Relaxed structures from a DFT study of the gas-phase abstraction Ir(EtCp)(cod) + H → Ir(cyclo[CH2CH2CHCHCH2CHCHCH])(EtCp) + H2; cod: 1,5-cyclooctadiene

They can include metastable forms and fragments. Learned potentials proposed many of the starting structures.

The reactants' complex (15 C, 22 H and 1 Ir atoms, doublet), relaxed in ωB97X-D3(BJ):
38
pbc="F F F"
Ir -0.134 0.365 0.55
C 1.91 -2.852 0.481
H 2.012 -3.933 0.295
H 1.472 -2.38 -0.413
H 2.923 -2.442 0.613
C 1.036 -2.588 1.705
H 1.485 -3.062 2.596
H 0.051 -3.065 1.572
C 0.815 -1.128 1.996
C 1.726 -0.058 1.79
H 2.724 -0.142 1.361
C 1.1 1.168 2.211
H 1.564 2.154 2.191
C -0.196 0.859 2.73
H -0.899 1.556 3.183
C -0.388 -0.552 2.542
H -1.274 -1.121 2.825
C -1.117 -0.858 -0.847
H -1.135 -1.903 -0.514
C -2.057 0.022 -0.196
H -2.708 -0.442 0.557
C -2.679 1.237 -0.866
H -3.219 1.797 -0.085
H -3.438 0.932 -1.611
C -1.612 2.147 -1.488
H -1.943 3.197 -1.445
H -1.476 1.924 -2.558
C -0.275 2.007 -0.758
H 0.078 2.927 -0.277
C 0.75 1.098 -1.203
H 1.785 1.418 -1.026
C 0.598 0.166 -2.395
H 1.465 -0.514 -2.388
H 0.653 0.728 -3.347
C -0.691 -0.665 -2.304
H -1.508 -0.193 -2.872
H -0.536 -1.649 -2.774
H 3.14 3.848 0.169
